Relaxed structures: Im-3m Li(110) on I4/mmm HfH2(101)

10 cells of Li(110) on 9 of HfH2(101), with [1-15] along [1-5-1]; the film is strained by +1.7% and −1.2% in the plane and −0.5% along its normal. The learned potential PET-MAD placed the film on the substrate, for up to three pairs of terminations. DFT then relaxed up to 6 Å on each side of the interface, with the rest of the substrate held and the rest of the film rigid, and the same atoms of each slab alone.

The interface (H72Hf36Li50), relaxed in r2SCAN+rVV10:
158
Lattice="-2.2304 -8.7769 0 9.7646 0 0 0 0 34.56" pbc="T T F"
H -1.241 -7.361 6.717
H 2.014 -7.361 6.717
H 5.269 -7.361 6.717
H 0.588 -4.435 6.717
H 3.842 -4.435 6.717
H 7.097 -4.435 6.717
H 2.416 -1.51 6.717
H 5.671 -1.51 6.717
H 8.926 -1.51 6.717
Hf 0.414 -6.366 7.528
Hf 3.669 -6.366 7.528
Hf 6.924 -6.366 7.528
Hf 2.243 -3.441 7.528
Hf 5.497 -3.441 7.528
Hf 8.752 -3.441 7.528
Hf 0.816 -0.515 7.528
Hf 4.071 -0.515 7.528
Hf 7.326 -0.515 7.528
H 0.194 -8.266 8.214
H 3.449 -8.266 8.214
H 6.704 -8.266 8.214
H -1.232 -5.34 8.214
H 2.023 -5.34 8.214
H 5.278 -5.34 8.214
H 0.596 -2.415 8.214
H 3.851 -2.415 8.214
H 7.106 -2.415 8.214
H 0.183 -6.221 9.545
H 3.438 -6.221 9.545
H 6.693 -6.221 9.545
H 2.011 -3.295 9.545
H 5.266 -3.295 9.545
H 8.521 -3.295 9.545
H 0.585 -0.369 9.545
H 3.84 -0.369 9.545
H 7.095 -0.369 9.545
Hf -0.02 -8.129 10.281
Hf 3.235 -8.129 10.281
Hf 6.49 -8.129 10.281
Hf 1.809 -5.203 10.281
Hf 5.063 -5.203 10.281
Hf 8.318 -5.203 10.281
Hf 0.382 -2.277 10.281
Hf 3.637 -2.277 10.281
Hf 6.892 -2.277 10.281
H -1.643 -7.113 10.95
H 1.612 -7.113 10.95
H 4.867 -7.113 10.95
H 0.186 -4.187 10.95
H 3.441 -4.187 10.95
H 6.696 -4.187 10.95
H 2.014 -1.261 10.95
H 5.269 -1.261 10.95
H 8.524 -1.261 10.95
H -0.25 -7.985 12.315
H 3.009 -7.984 12.305
H 6.265 -7.984 12.313
H 1.581 -5.062 12.309
H 4.835 -5.054 12.312
H 8.092 -5.062 12.314
H 0.156 -2.14 12.312
H 3.405 -2.132 12.313
H 6.668 -2.135 12.308
Hf 1.368 -6.963 12.983
Hf 4.627 -6.953 12.974
Hf 7.88 -6.96 12.992
Hf -0.055 -4.04 12.988
Hf 3.194 -4.029 12.979
Hf 6.454 -4.036 12.983
Hf 1.766 -1.106 12.986
Hf 5.024 -1.111 12.974
Hf 8.288 -1.109 12.979
H -0.249 -5.953 13.713
H 3.008 -5.943 13.686
H 6.265 -5.947 13.711
H 1.579 -3.02 13.704
H 4.836 -3.024 13.7
H 8.093 -3.024 13.695
H 0.154 -0.095 13.716
H 3.406 -0.103 13.7
H 6.669 -0.094 13.671
H 1.213 -6.866 15.033
H 7.743 -6.862 15.045
H 4.48 -6.833 15.022
H -0.209 -3.937 15.041
H 3.054 -3.917 15.028
H 6.322 -3.945 15.029
H 1.63 -1.001 15.036
H 4.881 -1.024 15.016
H 8.138 -0.992 15.028
Hf 4.263 -8.744 15.67
Hf -0.402 -5.847 15.739
Hf 2.84 -5.822 15.694
Hf 6.124 -5.843 15.746
Hf 1.421 -2.899 15.722
Hf 4.708 -2.934 15.726
Hf 7.932 -2.902 15.705
Hf 3.275 -0.005 15.722
Hf -2.221 -8.755 15.751
H 5.915 -7.776 16.397
H 2.678 -7.748 16.397
H 4.507 -4.859 16.408
H 1.243 -4.833 16.415
H -0.187 -1.915 16.423
H 3.103 -1.944 16.406
H 6.337 -1.891 16.406
H -0.554 -7.794 16.485
H 7.762 -4.839 16.501
Li 5.653 -7.819 18.243
Li 5.887 -1.47 18.222
Li 2.402 -7.497 18.26
Li 4.348 -5.001 18.281
Li 1.001 -4.722 18.264
Li 7.011 -4.028 18.313
Li 3.076 -2.288 18.267
Li -0.415 -1.839 18.296
Li -0.434 -8.641 18.351
Li 8.005 -6.433 18.379
Li 7.311 -8.615 20.717
Li 4.358 -7.298 20.739
Li -0.605 -3.884 20.67
Li 4.784 -3.354 20.696
Li 4.233 -0.35 20.692
Li 0.037 -6.919 20.765
Li 6.698 -5.564 20.835
Li 2.415 -5.141 20.779
Li 1.736 -2.026 20.794
Li 7.227 -1.67 20.752
Li 2.174 -7.115 23.227
Li 7.056 -7.115 23.227
Li -0.31 -5.359 23.227
Li 4.573 -5.359 23.227
Li 2.09 -3.604 23.227
Li 6.972 -3.604 23.227
Li -0.394 -1.849 23.227
Li 4.488 -1.849 23.227
Li 2.005 -0.093 23.227
Li 6.888 -0.093 23.227
Li -0.27 -7.112 25.634
Li 4.613 -7.112 25.634
Li 2.129 -5.357 25.634
Li 7.012 -5.357 25.634
Li -0.354 -3.601 25.634
Li 4.528 -3.601 25.634
Li 2.045 -1.846 25.634
Li 6.927 -1.846 25.634
Li 4.444 -0.09 25.634
Li 9.326 -0.09 25.634
Li 2.164 -7.11 27.986
Li 7.046 -7.11 27.986
Li -0.32 -5.355 27.986
Li 4.563 -5.355 27.986
Li 2.079 -3.599 27.986
Li 6.962 -3.599 27.986
Li -0.404 -1.844 27.986
Li 4.478 -1.844 27.986
Li 1.995 -0.088 27.986
Li 6.877 -0.088 27.986

The strained slab of Im-3m Li(110) alone (Li50), relaxed in r2SCAN+rVV10:
50
Lattice="-2.2304 -8.7769 0 9.7646 0 0 0 0 23.04" pbc="T T F"
Li 2.182 -7.125 6.693
Li 7.065 -7.125 6.693
Li -0.301 -5.37 6.693
Li 4.581 -5.37 6.693
Li 2.098 -3.614 6.693
Li 6.98 -3.614 6.693
Li -0.385 -1.859 6.693
Li 4.497 -1.859 6.693
Li 2.014 -0.103 6.693
Li 6.896 -0.103 6.693
Li -0.251 -7.126 9.07
Li 4.631 -7.126 9.07
Li 2.148 -5.371 9.07
Li 7.03 -5.371 9.07
Li -0.335 -3.615 9.07
Li 4.547 -3.615 9.07
Li 2.064 -1.86 9.07
Li 6.946 -1.86 9.07
Li 4.463 -0.105 9.07
Li 9.345 -0.105 9.07
Li 2.193 -7.129 11.517
Li 7.076 -7.129 11.517
Li -0.29 -5.373 11.517
Li 4.592 -5.373 11.517
Li 2.109 -3.618 11.517
Li 6.991 -3.618 11.517
Li -0.374 -1.863 11.517
Li 4.508 -1.863 11.517
Li 2.025 -0.107 11.517
Li 6.907 -0.107 11.517
Li -0.25 -7.126 13.923
Li 4.632 -7.126 13.923
Li 2.149 -5.371 13.923
Li 7.031 -5.371 13.923
Li -0.334 -3.615 13.923
Li 4.548 -3.615 13.923
Li 2.065 -1.86 13.923
Li 6.947 -1.86 13.923
Li 4.464 -0.105 13.923
Li 9.346 -0.105 13.923
Li 2.183 -7.124 16.276
Li 7.065 -7.124 16.276
Li -0.3 -5.369 16.276
Li 4.582 -5.369 16.276
Li 2.099 -3.614 16.276
Li 6.981 -3.614 16.276
Li -0.384 -1.858 16.276
Li 4.498 -1.858 16.276
Li 2.015 -0.103 16.276
Li 6.897 -0.103 16.276
